Relaxed structures: amorphous SiO2/HfO2 with an oxide layer of 50% Pr and 50% Sr

Each slab has the added oxide between SiO2 below and HfO2 above. Learned potentials melted, quenched and relaxed it. DFT then relaxed only its middle, for up to 12 steps.

A slab (Hf24O106Pr4Si24Sr4), relaxed in r2SCAN:
162
Lattice="10.5 0 0 0 10.5 0 0 0 29" pbc="T T F"
O 4.412 6.795 5.163
O 7.144 5.593 5.264
O 6.762 8.245 5.302
O 9.366 8.758 5.311
O 7.743 0.365 5.496
O 1.712 7.989 5.493
O 9.973 4.476 5.745
O 1.966 5.513 5.699
Si 6.051 6.814 5.678
Si 2.872 6.86 5.883
Si 7.913 9.271 5.891
O 7.751 3.126 6.041
Si 8.308 4.665 6.067
Si 0.274 8.526 6.13
O 5.55 1.588 6.172
Si 7.18 1.645 6.372
Si 0.908 4.649 6.604
O 0.64 10.018 6.622
O 3.124 0.401 6.723
O 1.903 3.441 7.127
Si 4.538 0.977 7.29
O 5.881 6.712 7.289
O 10.245 7.582 7.33
O 8.402 5.485 7.465
O 3.268 7.054 7.461
O 7.734 9.245 7.54
Si 1.796 0.036 7.593
O 4.245 4.676 7.665
O 7.498 1.3 7.949
O 0.429 5.288 8.037
Si 4.544 6.226 8.047
Si 3.195 3.532 8.139
Si 9.655 6.299 8.115
O 5.365 10.351 8.14
O 4.045 2.17 8.248
O 1.057 1.199 8.487
Si 6.973 10.341 8.498
O 2.264 9.379 8.638
O 2.654 3.937 9.608
O 4.401 6.408 9.634
O 9.235 6.741 9.612
O 8.856 4.174 10.012
O 6.825 5.671 10.01
O 7.374 10.189 10.038
Si 0.765 1.123 10.095
Si 2.121 9.159 10.273
O 9.842 1.793 10.433
Si 8.361 5.631 10.483
O 6.004 8.077 10.622
O 0.74 10.064 10.588
Si 5.623 6.504 10.659
O 1.828 7.722 10.875
O 1.922 1.863 10.959
Si 9.629 3.266 11.106
Si 2.112 3.49 11.076
O 3.284 9.896 11.168
O 0.565 4.009 11.349
Si 6.762 9.316 11.272
Sr 10.062 8.077 11.914
O 8.594 6.072 11.999
O 5.676 10.325 11.975
O 5.269 6.036 12.131
O 2.961 4.096 12.257
O 8.787 3.177 12.44
O 7.848 8.957 12.356
Si 4.188 9.857 12.525
Pr 2.882 6.386 12.648
Sr 7.379 1.419 12.934
O 4.157 8.437 13.239
O 3.917 0.548 13.649
O 0.704 6.688 13.64
Pr 6.96 6.65 13.63
O 10.263 1.402 14.198
Sr 9.931 4.344 14.29
O 5.955 2.247 14.745
O 9.363 8.098 14.763
Si 4.591 1.438 14.922
O 7.529 4.933 14.941
O 3.316 5.984 14.902
O 7.946 0.279 15.007
Si 0.453 7.626 14.966
O 1.497 8.893 14.973
O 3.344 2.435 15.16
Pr 1.638 0.764 15.325
O 6.462 8.052 15.299
Si 9.194 1.252 15.406
O 8.687 2.71 15.818
Hf 3.038 4.34 15.913
Sr 4.017 8.154 15.858
O 1.085 3.525 16.004
Hf 7.973 9.016 15.983
O 4.602 0.351 16.156
Hf 6.877 3.681 16.29
O 0.515 6.695 16.301
O 9.997 0.319 16.496
O 4.943 4.269 16.588
O 9.05 8.369 17.607
O 6.692 9.35 17.639
O 1.743 1.46 17.794
O 7.034 1.848 17.779
O 2.55 4.704 17.812
O 7.145 4.949 17.866
Hf 0.796 3.54 18.02
O 1.289 8.879 17.981
Hf 5.477 0.549 18.067
Hf 0.104 7.077 18.253
Hf 0.176 0.132 18.419
O 9.98 5.04 18.415
O 3.91 7.389 18.353
O 9.822 2.115 18.627
O 4.498 2.29 18.697
Pr 4.724 5.226 18.799
O 3.879 10.248 19.023
Hf 7.741 8.66 19.278
Hf 2.741 8.558 19.394
Hf 2.893 1.585 19.547
Hf 8.066 1.668 19.496
Hf 8.182 5.309 19.516
O 9.057 10.263 19.51
O 9.101 7.121 19.662
O 6.605 0.068 19.844
O 1.684 3.205 19.84
O 6.635 6.816 19.802
O 1.44 7.022 19.807
O 1.522 10.461 19.944
O 7.315 3.467 20.003
O 5.031 1.659 21.506
O 10.285 1.658 21.482
O 5.03 5.158 21.505
O 10.283 5.157 21.482
O 5.03 8.658 21.506
O 10.283 8.657 21.482
O 2.313 1.651 21.692
O 7.558 1.66 21.69
O 2.312 5.153 21.689
O 7.557 5.158 21.691
O 2.312 8.654 21.692
O 7.555 8.659 21.692
Hf 1.198 3.402 21.968
Hf 6.442 3.408 21.988
Hf 1.197 6.903 21.968
Hf 6.442 6.907 21.988
Hf 1.198 10.403 21.97
Hf 6.442 10.409 21.987
Hf 3.778 1.652 23.089
Hf 9.035 1.657 23.07
Hf 3.777 5.152 23.087
Hf 9.035 5.156 23.07
Hf 3.778 8.652 23.089
Hf 9.034 8.657 23.07
O 10.328 3.404 23.438
O 10.327 6.908 23.437
O 10.325 10.407 23.438
O 2.63 3.402 23.505
O 5.073 3.406 23.464
O 7.888 3.409 23.506
O 2.63 6.902 23.506
O 5.073 6.904 23.463
O 7.888 6.907 23.504
O 2.63 10.402 23.51
O 5.073 10.406 23.462
O 7.887 10.41 23.505

A slab (Hf24O106Pr4Si24Sr4), relaxed in r2SCAN:
162
Lattice="10.5 0 0 0 10.5 0 0 0 29" pbc="T T F"
O 4.008 6.889 5.188
O 0.987 2.714 5.326
O 1.86 5.415 5.314
O 1.375 8.033 5.372
O 0.278 0.039 5.519
O 5.607 4.732 5.558
O 6.736 7.254 5.573
O 9.162 8.438 5.726
Si 2.464 6.873 5.785
O 5.872 1.86 5.909
Si 0.933 4.253 5.947
Si 5.41 6.345 5.882
Si 0.179 8.973 6.025
O 9.908 4.815 6.053
Si 1.073 1.298 6.178
O 6.916 9.828 6.171
O 2.594 0.757 6.399
Si 6.163 3.413 6.375
O 7.766 3.491 6.394
Si 7.649 8.38 6.364
Si 6.219 0.589 6.906
Si 8.824 4.387 7.194
O 2.664 7.051 7.405
O 1.383 4.031 7.477
O 5.21 6.527 7.481
O 4.829 0.07 7.602
O 0.377 8.959 7.623
O 0.527 1.597 7.707
Si 3.307 0.58 7.854
O 5.564 3.476 7.876
O 8.032 5.595 7.874
O 7.292 1.156 8.018
O 7.77 8.082 7.974
Si 3.836 6.4 8.332
O 9.531 3.603 8.434
O 3.392 2.081 8.476
Si 0.557 3.048 8.456
O 3.46 4.846 8.454
Si 4.21 3.451 8.74
O 2.446 10.055 8.816
Si 7.68 6.763 8.95
Si 1.1 9.217 9.012
Si 7.339 1.153 9.626
O 6.436 6.404 9.837
O 1.296 7.823 9.824
O 1.101 2.977 9.926
O 3.727 6.946 9.886
O 8.919 7.114 10.011
O 0.353 10.151 10.052
O 6.804 2.565 10.238
O 8.8 1.087 10.29
O 6.424 10.483 10.311
O 4.453 3.637 10.369
Si 2.397 7.191 10.789
Si 9.807 0.159 11.116
Si 5.575 2.865 11.229
Si 8.826 7.615 11.525
O 1.869 5.891 11.617
O 4.851 1.502 11.736
O 9.189 9.246 11.743
Si 5.931 0.257 11.858
Sr 5.538 6.213 11.947
O 2.796 8.284 11.949
Sr 2.053 3.011 11.956
O 10.164 7.042 12.313
O 10.491 0.869 12.387
O 7.555 7.374 12.425
O 5.087 9.497 12.409
O 6.217 3.672 12.488
O 7.15 0.63 12.806
Si 0.714 5.871 12.849
O 0.151 4.396 13.044
Sr 8.655 2.608 13.123
Si 3.82 8.8 13.152
O 3.794 4.131 13.272
Pr 0.637 9.07 13.425
Si 5.198 3.782 13.92
O 4.5 7.606 13.95
O 2.848 9.762 14.017
O 1.232 6.67 14.171
Sr 7.427 9.072 14.229
O 5.952 5.017 14.646
O 5.315 2.397 14.727
O 9.74 9.726 14.958
O 7.889 3.208 15.489
O 7.413 7.043 15.559
Hf 7.794 5.189 16.019
O 7.51 0.338 16.105
Pr 5.09 6.851 16.109
Hf 6.45 1.952 16.343
Pr 2.883 10.403 16.395
Pr 1.244 6.185 16.529
Hf 9.45 0.072 16.732
O 0.845 0.893 16.97
O 1.226 8.373 17.02
O 4.525 1.373 17.097
O 4.14 8.673 17.087
O 9.472 5.416 17.166
O 6.369 5.152 17.346
O 3.445 5.68 17.395
O 9.297 1.779 17.945
O 9.389 9.136 18.051
O 6.483 2.259 18.349
O 6.3 8.694 18.53
O 1.176 5.282 18.723
Hf 0.836 1.794 18.846
O 2.603 2.652 18.827
O 2.619 10.113 18.759
Hf 4.474 1.934 19.041
Hf 1.025 8.809 18.965
Hf 4.346 8.845 19.099
Hf 9.638 5.372 19.235
Hf 6.412 5.366 19.31
Hf 3.035 5.566 19.321
O 7.915 6.671 19.371
O 2.588 7.524 19.399
Hf 8.161 2.05 19.51
Hf 7.982 8.801 19.452
O 7.905 4.097 19.569
O 0.261 0.143 19.826
O 10.324 3.362 19.786
O 4.927 3.894 19.774
O 4.995 6.833 19.786
O 10.38 7.257 19.829
O 4.955 0.174 19.858
O 7.72 0.193 19.891
O 9.056 1.886 21.449
O 9.06 5.388 21.446
O 9.056 8.896 21.446
O 3.806 1.882 21.46
O 3.806 5.382 21.46
O 3.802 8.889 21.461
O 1.088 5.384 21.648
O 6.334 5.387 21.646
O 6.332 8.887 21.647
O 1.088 1.887 21.652
O 6.334 1.884 21.654
O 1.085 8.888 21.653
Hf 5.218 0.135 21.943
Hf 10.472 0.138 21.934
Hf 5.221 3.635 21.94
Hf 10.473 3.635 21.931
Hf 5.22 7.136 21.941
Hf 10.475 7.136 21.929
Hf 2.558 1.883 23.046
Hf 7.811 1.885 23.037
Hf 2.557 5.381 23.044
Hf 7.81 5.387 23.031
Hf 2.556 8.885 23.047
Hf 7.809 8.887 23.032
O 3.853 0.134 23.422
O 9.105 0.138 23.409
O 3.854 3.631 23.416
O 9.105 3.637 23.402
O 3.855 7.134 23.416
O 9.107 7.139 23.399
O 1.41 0.136 23.467
O 6.664 0.133 23.465
O 1.41 3.636 23.467
O 6.665 3.639 23.462
O 1.412 7.133 23.462
O 6.666 7.138 23.46

A slab (Hf24O106Pr4Si24Sr4), relaxed in r2SCAN:
162
Lattice="10.5 0 0 0 10.5 0 0 0 29" pbc="T T F"
O 7.545 0.778 5.129
O 10.329 0.141 5.245
O 1.851 8.677 5.357
O 4.796 1.503 5.473
O 2.276 0.732 5.623
O 6.737 3.185 5.641
O 2.401 5.958 5.575
Si 8.825 0.057 5.858
Si 6.364 1.635 5.886
O 4.416 7.71 5.858
O 8.548 8.969 5.853
Si 2.773 7.508 6.01
Si 1.202 10.078 5.95
O 2.776 3.269 6.133
O 6.147 5.694 6.053
Si 3.366 1.736 6.24
Si 2.027 4.667 6.543
O 0.393 4.509 6.589
Si 6.69 4.343 6.753
O 9.346 6.672 6.794
Si 5.548 6.995 6.814
Si 8.456 7.984 7.118
O 8.212 4.478 7.296
O 6.854 7.806 7.326
O 8.913 0.657 7.39
Si 9.656 5.201 7.405
O 6.475 1.238 7.468
O 0.888 9.844 7.541
O 2.497 7.604 7.61
O 3.584 1.217 7.755
O 5.593 3.934 7.896
O 2.55 5.073 8.031
O 4.798 6.534 8.175
O 9.142 8.653 8.423
Si 7.773 1.135 8.452
Si 3.217 6.475 8.521
Si 0.05 9.358 8.843
O 10.115 5.268 8.952
O 8.285 2.513 9.133
Si 3.837 1.226 9.333
Si 5.33 3.675 9.486
O 7.391 0.157 9.678
O 5.206 2.063 9.701
O 0.873 8.258 9.734
O 4.08 10.246 9.918
O 10.26 0.003 10.006
O 2.591 2.016 9.994
O 3.954 4.217 10.116
O 3.022 6.691 10.061
O 6.641 4.21 10.302
Si 7.925 3.244 10.542
Si 10.409 4.969 10.496
O 1.296 4.205 10.735
Si 2.719 3.394 10.869
O 9.192 4.067 11.107
Si 7.288 0.486 11.265
O 10.41 6.371 11.302
Si 0.756 7.741 11.264
Si 3.57 6.994 11.545
O 4.629 8.251 11.527
Si 4.429 9.877 11.482
O 7.495 2.076 11.58
Si 10.105 10.446 11.658
O 5.912 10.483 11.895
O 8.494 10.235 12.037
O 2.128 7.554 12.127
O 0.085 8.93 12.159
O 2.922 3.098 12.407
O 4.211 5.849 12.384
O 3.41 10.489 12.494
O 0.248 1.057 12.563
Pr 0.948 3.132 13.801
Pr 5.826 6.795 13.788
Sr 4.427 1.875 13.938
Sr 2.03 9.257 13.978
O 8.07 6.908 14.467
O 0.468 5.251 14.717
O 4.538 8.315 14.691
Sr 8.542 9.269 14.854
O 5.244 5.085 15.141
O 2.803 3.136 15.225
O 3.032 0.412 15.308
O 8.316 3.948 15.543
Hf 9.298 5.817 15.687
O 0.447 2.143 15.822
O 6.231 10.074 15.783
O 8.431 1.056 15.946
O 6.063 2.245 15.987
Pr 2.885 5.274 16.159
O 2.452 8.264 16.218
O 9.934 7.773 16.324
Hf 4.159 9.496 16.315
Si 6.879 0.911 16.453
Hf 6.367 4.21 16.487
Hf 2.291 1.751 16.845
Hf 9.394 2.729 16.904
O 10.124 4.653 17.276
O 7.553 5.709 17.284
O 4.134 0.836 17.431
O 1.284 0.054 17.498
Hf 0.929 8.229 17.543
O 2.283 3.718 17.741
O 4.739 4.579 17.724
O 7.109 0.616 18.029
O 1.498 6.393 18.14
O 4.297 8.895 18.279
O 7.622 3.225 18.397
O 0.039 2.42 18.601
Hf 0.708 4.529 18.965
O 10.367 9.079 18.977
Sr 7.911 8.923 19.1
O 2.67 1.831 19.247
Hf 3.914 3.506 19.349
Hf 7.477 5.255 19.264
Hf 4.127 0.261 19.357
Hf 0.607 0.46 19.387
O 6.58 7.037 19.38
O 5.302 2.068 19.649
Pr 4.368 7.001 19.669
Hf 7.263 1.593 19.768
O 9.1 0.536 20.027
O 9.384 5.031 19.952
O 5.648 4.744 20.09
O 2.515 4.848 20.061
O 2.34 9.986 20.078
O 5.999 10.231 20.118
O 0.575 3.376 21.689
O 4.076 3.376 21.687
O 7.578 3.378 21.685
O 0.568 8.627 21.682
O 4.077 8.626 21.682
O 7.587 8.628 21.682
O 0.575 0.655 21.876
O 4.076 0.651 21.878
O 7.578 0.654 21.873
O 0.573 5.902 21.878
O 4.074 5.901 21.879
O 7.575 5.904 21.874
Hf 2.322 4.787 22.172
Hf 5.826 4.788 22.169
Hf 9.323 4.785 22.169
Hf 2.323 10.04 22.165
Hf 5.829 10.039 22.163
Hf 9.326 10.036 22.167
Hf 0.575 2.121 23.271
Hf 4.076 2.123 23.268
Hf 7.578 2.121 23.267
Hf 0.572 7.375 23.266
Hf 4.075 7.373 23.265
Hf 7.577 7.373 23.265
O 2.326 3.416 23.644
O 5.827 3.416 23.64
O 9.322 3.413 23.643
O 2.322 8.667 23.633
O 5.828 8.666 23.633
O 9.326 8.665 23.645
O 2.325 0.975 23.692
O 5.827 0.974 23.692
O 9.326 0.97 23.694
O 2.324 6.227 23.694
O 5.826 6.226 23.692
O 9.323 6.222 23.694

A slab (Hf24O106Pr4Si24Sr4), relaxed in r2SCAN:
162
Lattice="10.5 0 0 0 10.5 0 0 0 29" pbc="T T F"
O 6.318 6.711 5.131
O 3.939 5.173 5.154
O 8.316 8.392 5.31
O 1.421 1.264 5.385
O 1.202 4.577 5.45
O 9.181 1.003 5.451
O 3.978 0.631 5.586
O 8.992 4.563 5.648
O 5.67 9.144 5.618
O 0.269 9.429 5.586
O 10.44 6.802 5.657
O 6.534 1.057 5.81
Si 5.37 5.598 5.823
Si 6.825 8.054 5.893
Si 0.126 0.5 5.969
O 6.305 4.277 5.979
Si 2.709 4.539 6.042
Si 9.786 8.22 6.016
Si 10.389 5.257 6.13
Si 5.329 0.082 6.26
Si 2.78 1.459 6.254
O 3.137 3.019 6.339
Si 7.97 1.132 6.533
Si 7.769 4.099 6.638
O 8.038 2.604 7.168
O 4.993 6.322 7.223
O 2.613 5.385 7.426
O 7.034 8.044 7.521
O 0.086 0.824 7.581
O 9.595 8.329 7.631
O 8.042 10.459 7.645
O 2.591 0.856 7.755
O 10.423 5.112 7.765
O 5.168 0.045 7.883
O 7.86 4.992 7.987
Si 8.206 8.943 8.21
Si 3.793 6.082 8.267
Si 1.27 0.757 8.682
O 3.313 7.571 8.83
Si 9.235 4.966 8.857
Si 4.881 0.67 9.344
O 1.46 9.702 9.341
O 4.118 4.974 9.409
O 4.334 2.21 9.46
O 9.32 3.527 9.624
Si 2.831 8.835 9.764
O 8.091 9.171 9.803
O 1.204 1.775 9.882
O 9.384 6.218 9.859
O 3.903 10.045 9.982
O 6.315 0.698 10.088
Si 4.142 3.614 10.311
O 8.896 1.032 10.691
Si 7.631 10.486 10.662
Si 9.146 2.652 10.961
O 2.718 3.46 11.131
O 2.505 8.181 11.231
O 5.387 3.805 11.296
O 7.328 5.711 11.27
Si 1.567 2.335 11.386
Si 8.899 6.275 11.445
O 7.883 3.132 11.848
O 0.033 2.73 11.854
Si 6.741 4.377 11.997
O 9.069 7.746 12.103
O 4.93 8.674 12.16
Sr 0.498 9.463 12.184
O 7.258 10.011 12.172
O 9.715 5.215 12.317
O 2.029 1.215 12.436
Si 3.458 8.092 12.647
Si 5.795 9.818 12.912
O 5.05 0.715 13.163
O 3.559 6.705 13.422
O 6.579 4.593 13.547
O 2.704 9.256 13.537
Pr 9.279 3.881 14.107
Hf 3.185 0.736 14.152
Pr 8.304 8.096 14.343
O 6.207 9.263 14.38
O 10.366 9.235 14.537
O 9.054 1.493 14.722
Sr 4.574 5.007 14.877
O 4.001 2.278 15.166
O 0.866 4.15 15.166
O 9.07 6.127 15.241
Pr 6.655 1.395 15.52
O 6.521 6.961 15.624
O 1.7 0.889 15.651
Sr 1.253 7.281 15.73
Hf 10.144 0.269 15.847
O 7.394 3.597 15.788
O 4.154 10.236 15.777
Hf 5.067 8.351 16.031
O 3.623 7.109 16.393
O 8.247 9.989 16.379
Hf 7.647 5.396 16.528
Hf 3.353 1.404 17.028
Hf 0.762 3.738 16.998
O 10.219 1.945 17.422
O 9.374 4.562 17.428
O 5.312 1.798 17.494
O 0.145 9.22 17.451
O 2.573 3.145 17.629
O 5.792 5.236 17.555
O 1.087 5.674 17.823
O 5.731 8.943 17.783
O 8.072 6.488 18.509
Pr 8.277 9.197 18.535
O 2.82 10.427 18.466
Sr 3.316 5.62 18.776
O 7.74 0.991 18.87
Hf 9.98 5.702 19.013
Hf 9.343 2.159 19.2
O 2.687 7.989 19.224
Hf 1.169 9.29 19.165
Hf 6.104 2.144 19.292
O 7.647 3.589 19.311
Hf 4.378 9.09 19.253
Hf 6.481 5.448 19.359
O 10.308 7.628 19.706
O 10.25 0.328 19.766
O 5.101 3.924 19.824
O 10.364 3.871 19.792
O 5.245 7.192 19.79
O 5.134 0.388 19.865
O 1.256 2.127 21.443
O 6.506 2.128 21.445
O 1.256 5.637 21.441
O 6.506 5.633 21.445
O 1.258 9.134 21.442
O 6.507 9.134 21.445
O 3.979 2.138 21.639
O 9.228 2.138 21.638
O 3.979 5.637 21.639
O 9.228 5.637 21.637
O 3.979 9.136 21.638
O 9.23 9.136 21.638
Hf 5.095 0.387 21.928
Hf 10.345 0.387 21.926
Hf 5.093 3.887 21.931
Hf 10.342 3.888 21.928
Hf 5.094 7.388 21.928
Hf 10.345 7.387 21.926
Hf 2.508 2.134 23.027
Hf 7.759 2.134 23.029
Hf 2.508 5.636 23.027
Hf 7.759 5.636 23.029
Hf 2.508 9.135 23.027
Hf 7.76 9.135 23.028
O 1.215 0.386 23.399
O 6.466 0.387 23.401
O 1.216 3.888 23.397
O 6.466 3.886 23.402
O 1.215 7.388 23.399
O 6.466 7.39 23.401
O 3.656 0.386 23.451
O 8.907 0.386 23.451
O 3.656 3.886 23.455
O 8.907 3.888 23.455
O 3.656 7.386 23.453
O 8.908 7.385 23.453

A slab (Hf24O106Pr4Si24Sr4), relaxed in r2SCAN:
162
Lattice="10.5 0 0 0 10.5 0 0 0 30" pbc="T T F"
O 1.486 5.811 5.487
O 2.027 2.975 5.743
O 1.448 0.438 5.781
O 0.643 8.482 5.843
O 9.312 0.175 6.161
O 3.98 1.221 6.158
O 10.128 4.132 6.24
Si 1.259 4.335 6.2
O 6.756 0.891 6.324
Si 1.515 7.2 6.396
O 5.111 9.277 6.404
Si 0.287 9.986 6.403
Si 2.407 1.551 6.476
O 3.102 7.544 6.61
Si 5.26 0.381 6.729
Si 8.188 0.898 7.136
Si 4.492 8.036 7.288
O 7.865 5.227 7.416
O 8.543 2.497 7.462
Si 9.067 4.085 7.495
O 5.612 6.841 7.483
O 1.867 4.511 7.703
O 0.76 6.857 7.802
O 0.387 9.993 8.026
O 2.063 1.444 8.107
O 5.217 0.581 8.329
Si 6.961 6.324 8.282
O 8.077 10.421 8.481
Si 0.943 5.465 8.623
O 10.018 4.666 8.746
O 7.754 7.709 8.715
O 4.125 8.691 8.744
Si 0.948 0.635 9.027
Si 7.725 9.15 9.392
Si 4.861 9.972 9.438
O 10.272 1.641 9.486
O 6.683 5.527 9.69
O 8.11 3.3 10.002
O 6.272 9.397 10.005
O 1.605 5.747 10.078
O 1.546 10.391 10.279
Si 9.323 2.389 10.56
O 8.838 9.202 10.558
O 4.184 0.003 10.818
Si 7.295 4.509 10.834
O 1.116 7.994 11.391
O 8.595 1.253 11.501
O 10.313 3.315 11.45
Si 1.615 6.442 11.54
Si 1.208 9.591 11.601
O 8.538 5.281 11.675
Si 8.8 10.169 11.842
O 6.349 3.899 11.926
Si 9.835 4.579 12.351
O 2.977 6.46 12.385
Si 4.019 10.038 12.404
O 10.344 10.034 12.39
O 0.51 5.694 12.489
O 4.588 8.513 12.526
O 2.361 9.97 12.649
O 7.572 9.795 12.803
Sr 6.528 2.039 13.427
O 4.462 0.621 13.505
Si 3.916 7.32 13.477
O 9.449 3.943 13.804
O 8.81 7.856 14.134
Sr 0.66 8.302 14.204
O 4.863 6.349 14.337
Si 7.803 9.081 14.315
Sr 7.226 5.839 14.6
O 3.05 8.154 14.56
O 1.332 3.006 14.845
O 8.467 0.012 14.92
O 6.492 8.603 15.052
Si 10.356 3.499 15.154
Pr 2.731 1.189 15.347
O 6.347 3.393 15.337
O 0.658 0.14 15.501
Si 9.646 0.532 15.901
O 9.487 2.208 15.87
O 10.147 4.834 16.047
Sr 4.333 4.57 16.321
O 0.489 8.104 16.408
Pr 4.584 8.316 16.392
O 2.512 6.178 16.916
O 6.864 5.592 17.125
O 2.942 9.966 17.091
O 3.303 2.375 17.206
Hf 0.535 6.308 17.185
Pr 7.537 3.181 17.304
O 9.422 10.181 17.275
O 5.989 10.224 17.352
Hf 1.032 9.6 17.745
O 1.135 1.219 18.449
Hf 7.563 9.895 18.45
O 9.55 7.185 18.465
O 1.089 4.744 18.61
O 4.303 7.607 18.575
O 3.774 4.57 18.746
O 1.462 7.797 18.702
O 8.386 1.336 18.795
O 8.837 4.486 18.792
Hf 7.715 6.199 18.841
Pr 4.266 0.623 18.927
Hf 2.228 3.05 18.871
O 5.979 2.63 18.975
Hf 2.786 6.302 19.134
O 7 8.107 19.119
O 0.447 9.705 19.762
O 6.192 10.354 19.947
Hf 10.193 1.098 20.113
O 6.229 5.79 20.076
Hf 5.161 4.112 20.342
Hf 10.193 4.529 20.3
Hf 10.466 7.742 20.281
Hf 5.177 8.055 20.332
O 3.517 2.663 20.417
O 0.825 2.844 20.37
Hf 7.155 1.552 20.516
O 1.108 6.168 20.596
O 3.802 9.507 20.592
O 8.662 10.226 20.721
O 8.887 2.727 20.823
O 8.962 6.326 20.765
O 3.855 6.437 20.815
O 6.288 2.96 21.45
O 4.886 1.079 22.412
O 10.133 1.088 22.4
O 4.89 4.581 22.41
O 10.134 4.586 22.404
O 4.89 8.073 22.415
O 10.137 8.083 22.404
O 2.359 1.074 22.596
O 7.605 1.089 22.604
O 2.359 4.573 22.598
O 7.607 4.591 22.609
O 2.363 8.072 22.603
O 7.608 8.085 22.607
Hf 3.475 2.825 22.889
Hf 8.721 2.838 22.889
Hf 3.477 6.322 22.893
Hf 8.723 6.337 22.893
Hf 3.476 9.825 22.894
Hf 8.72 9.838 22.887
Hf 0.886 1.076 23.984
Hf 6.137 1.084 23.997
Hf 0.887 4.574 23.987
Hf 6.136 4.584 23.999
Hf 0.888 8.074 23.988
Hf 6.138 8.081 24.002
O 2.035 2.822 24.411
O 4.843 2.833 24.366
O 7.286 2.835 24.419
O 10.093 2.834 24.36
O 2.032 6.321 24.412
O 4.84 6.325 24.375
O 7.285 6.337 24.425
O 10.091 6.332 24.366
O 2.031 9.824 24.411
O 4.839 9.831 24.373
O 7.282 9.835 24.416
O 10.09 9.838 24.358

A slab (Hf24O106Pr4Si24Sr4), relaxed in r2SCAN:
162
Lattice="10.5 0 0 0 10.5 0 0 0 29" pbc="T T F"
O 3.78 10.468 5.171
O 1.109 0.936 5.25
O 6.567 9.819 5.43
O 9.047 0.356 5.461
O 8.426 7.992 5.588
Si 2.573 0.771 5.931
Si 8.095 9.594 5.962
Si 10.237 1.318 6.085
O 10.096 2.97 6.095
O 6.473 6.124 6.087
Si 5.128 10.182 6.095
O 3.135 2.263 6.269
O 8.878 5.301 6.334
Si 7.968 6.648 6.444
O 5.051 3.951 6.615
O 5.435 1.147 6.777
O 4.681 8.892 6.981
Si 4.541 2.48 7.065
Si 9.962 4.317 7.058
Si 5.628 5.337 7.238
O 0.673 5.413 7.337
O 2.347 10.496 7.367
O 10.433 0.871 7.64
O 8.275 9.634 7.575
O 4.578 6.407 7.845
O 2.32 7.533 7.755
O 7.896 7.128 8.013
Si 3.906 7.888 7.994
Si 0.96 6.769 8.231
O 10.276 7.886 8.219
O 6.603 4.826 8.436
Si 1.273 0.52 8.471
O 9.624 3.639 8.504
Si 8.754 8.41 8.527
O 4.354 2.448 8.672
O 1.92 1.966 9.033
O 4.336 8.338 9.492
Si 3.135 2.802 9.68
O 2.966 4.421 9.653
O 1.297 6.413 9.806
O 0.912 10.362 9.895
Si 6.697 4.898 10.039
O 8.239 8.705 10.037
Si 9.239 3.619 10.064
Sr 6.66 1.051 10.227
O 8.255 4.892 10.417
O 5.949 6.236 10.428
O 0.238 4.01 10.495
O 8.614 2.264 10.609
O 5.98 3.625 10.749
Si 2.373 5.551 10.66
Si 4.921 7.42 10.717
O 3.757 2.434 11.136
O 3.558 6.596 11.246
Si 1.057 0.373 11.516
O 5.903 8.4 11.57
Si 7.596 8.777 11.605
O 1.222 2.013 11.791
O 2.486 10.18 11.918
Si 5.057 3.002 11.971
Si 0.7 3.551 11.953
O 1.9 4.761 12.043
O 7.56 10.323 11.988
O 10.261 10.405 12.335
O 5.83 1.761 12.61
O 8.321 7.896 12.725
O 9.898 3.64 12.853
O 4.705 4.11 13.086
Pr 8.578 1.49 13.431
Si 2.7 9.724 13.508
O 1.994 8.258 13.664
Sr 3.148 6.171 13.848
O 4.237 9.703 13.995
Pr 10.253 8.685 14.102
O 1.697 0.28 14.243
O 7.1 3.628 14.293
Si 5.654 4.35 14.517
Pr 9.075 4.946 14.642
O 5.614 5.945 14.613
O 0.909 5.391 14.679
Sr 6.525 8.15 14.74
Pr 5.151 1.153 15.001
O 7.166 0.044 15.204
O 9.769 0.126 15.28
O 10 2.8 15.257
O 8.926 7.169 15.458
O 4.781 3.492 15.597
Hf 0.994 1.53 15.705
Si 1.51 5.053 16.134
O 3.051 0.887 16.267
O 2.032 3.496 16.328
O 2.782 6.083 16.282
Hf 8.412 10.36 16.902
O 7.288 8.536 17.14
O 0.316 5.366 17.257
O 7.752 1.615 17.393
O 7.91 5.281 17.351
O 0.175 1.294 17.484
O 5.197 1.615 17.534
O 9.945 8.821 17.538
Sr 9.228 3.333 17.619
Hf 3.997 3.426 17.644
O 5.154 5.223 17.638
Hf 8.718 7.091 17.552
O 4.549 8.681 17.66
Hf 3.731 0.15 18.003
Hf 3.77 6.731 18.006
O 2.879 2.01 18.701
O 2.833 4.834 18.651
O 2.044 7.244 18.89
O 2.062 10.085 18.866
O 7.478 10.273 19.009
Hf 6.563 1.679 19.106
Hf 6.55 5.105 19.112
Hf 6.235 8.692 19.074
Hf 1.059 1.495 19.245
Hf 1.047 5.352 19.226
O 7.435 7.025 19.207
Hf 0.615 8.729 19.165
O 7.608 3.412 19.393
O 0.222 3.438 19.537
O 5.088 3.407 19.497
O 10.1 6.874 19.531
O 5.002 10.467 19.647
O 4.931 6.925 19.668
O 10.225 10.471 19.756
O 0.935 1.681 21.294
O 6.188 1.681 21.3
O 0.938 5.177 21.292
O 6.187 5.182 21.3
O 0.937 8.678 21.294
O 6.19 8.678 21.298
O 3.662 1.683 21.496
O 8.908 1.682 21.488
O 3.66 5.184 21.494
O 8.91 5.184 21.487
O 3.66 8.685 21.496
O 8.912 8.682 21.488
Hf 4.776 3.435 21.785
Hf 10.024 3.433 21.774
Hf 4.774 6.936 21.786
Hf 10.026 6.933 21.775
Hf 4.776 10.434 21.787
Hf 10.025 10.434 21.776
Hf 2.189 1.682 22.88
Hf 7.442 1.68 22.882
Hf 2.188 5.18 22.88
Hf 7.443 5.183 22.881
Hf 2.187 8.682 22.882
Hf 7.444 8.679 22.882
O 0.895 3.433 23.248
O 0.894 6.933 23.249
O 0.896 10.432 23.249
O 3.336 3.433 23.308
O 6.148 3.435 23.257
O 8.589 3.433 23.3
O 3.334 6.933 23.309
O 6.148 6.937 23.256
O 8.591 6.931 23.305
O 3.335 10.433 23.311
O 6.15 10.432 23.257
O 8.591 10.431 23.303
